Crystal record: CaMnAsBr (Pmm2)

This crystal was derived from CaTiAsI (Pmm2; itself a randomly generated crystal) by replacing I by Br, then replacing Ti by Mn.

Method
The DFT code relaxed the cell in PBEsol, with the DFT code's soft PAW datasets, plane waves to 420 eV, Gaussian smearing of 0.1 eV. A copy was also relaxed with the machine-learned potential PET-OMat-S.

Computing times, on virtual CPUs of a shared Intel Xeon (Granite Rapids) server
Method | k-points | One run
PBEsol | 7×8×9 | 92 s on 1 CPU
PET-OMat-S | n/a | under 1 s on 1 CPU
One run is the wall time to compute the 4-atom cell from scratch, at fixed geometry with those k-points, plus any analysis of its bands, orbitals and charges, which differs between methods.

A machine-learned potential finds that this structure, once disturbed, distorts and gains at least 74 meV per atom. The density of states is a broadened average over interpolated bands, and can be 20% or more from the value at the Fermi level itself. The formation energy's elemental references include the Br2 molecule and antiferromagnetic fcc Mn. The Fermi velocity is from interpolated bands, which at times puts it 10 to 20% too low. Bulk CaMnAsBr was computed with parallel spins. At its relaxed geometry under PBEsol, the lower of two antiparallel starts ends about 75 meV per magnetic atom lower, so the moment, gap and stability given are not the ground state's.

Structure
The crystal is orthorhombic (Pmm2). Its primitive cell in fractional coordinates:
a, b, c = 5.349, 4.185, 4.198 Å; α, β, γ = 90°, 90°, 90°
Ca 0.5 0.5 0.9584
Mn 0 0 0.4539
As 0.5 0 0.4504
Br 0 0.5 0.9012

Properties
Property | Method and value
Formation energy (eV/atom) | PBEsol gives −0.642, PET-OMat-S gives −0.703
Spin moment per atom (μB) | PBEsol gives 1.22
Volume per atom (Å³) | PBEsol gives 23.49, PET-OMat-S gives 25.25
Bulk modulus (GPa) | PET-OMat-S gives 34
Density of states at E_F (states/eV per atom) | PBEsol gives 0.23
Mean Fermi velocity (10⁵ m/s) | PBEsol gives 3.0

It has no band gap in PBEsol, and the states at the Fermi level are mainly Mn d and As p.

Stability
At 0 K, PET-OMat-S finds it unstable, with imaginary vibration in a supercell of 32 atoms (down to 32i cm⁻¹).